KAgN2S6 (R3m)

KAgN2S6 was modelled from FrNO3 (R3m; itself a constructed crystal) by replacing O by S, then replacing Fr by K, then replacing 50% of the K by Ag in an ordered pattern.

Structure relaxed by r2SCAN in our DFT code. Also run on that structure: the hybrid HSE06 (VASP). Relaxed separately: PBEsol (our DFT code).

Computing times, on virtual CPUs of a shared Intel Xeon server
Method | k-points | One run
r2SCAN (our DFT code) | 7×7×7 | 4.6 min on 1 CPU
PBEsol (our DFT code) | 7×7×7 | 3.1 min on 1 CPU
r2SCAN+SOC (our DFT code) | 7×7×7 | 3.3 min on 4 CPUs
HSE06 (VASP) | 6×6×6 | not given
One run is the wall time to compute the 10-atom cell from scratch, at fixed geometry with those k-points, plus any analysis of its bands, orbitals and charges, which differs between methods. HSE06 (VASP) takes its exact exchange from every second k-point along each axis.

An atom moved by 1.0 Å as the cell relaxed, so its bonds may not be those that it was built with. A machine-learned potential finds that this structure, once disturbed, distorts and gains at least 155 meV per atom. The formation energy's elemental references include the S8 molecule. HSE06 tends to make a metal's bands too wide and its moments too large, so a GGA is often nearer to measurement. The density of states is a broadened average over interpolated bands, and can be 20% or more from the value at the Fermi level itself.

The crystal is trigonal (R3m). Its primitive cell in fractional coordinates:
a, b, c = 6.244, 6.244, 7.517 Å; α, β, γ = 114.54°, 90°, 120°
N 0.2288 0.4575 0.6863
N 0.719 0.4379 0.1569
S 0.538 0.6097 0.6815
S 0.0253 0.5891 0.153
S 0.0718 0.6097 0.6815
S 0.5638 0.5891 0.153
S 0.0718 0.1435 0.6815
S 0.5638 0.1277 0.153
Ag 0.9979 0.9959 0.9938
K 0.5267 0.0535 0.5802

Property | Method and value
Formation energy (eV/atom) | r2SCAN gives 0.292, PBEsol gives 0.295
Volume per atom (Å³) | r2SCAN gives 22.27, PBEsol gives 21.05
Density of states within 0.4 eV of E_F (states/eV per atom) | r2SCAN gives 0.35, HSE06 gives 0.20, PBEsol gives 0.43

It has no band gap in r2SCAN, and the states at the Fermi level are mainly S p. It has none in HSE06 either. The hybrid HISS in our DFT code has no result, as it relaxes the crystal to another structure.

At 0 K, r2SCAN finds it unstable, with imaginary vibration at the zone centre (down to 231i cm⁻¹). In r2SCAN it is unstable against its elements.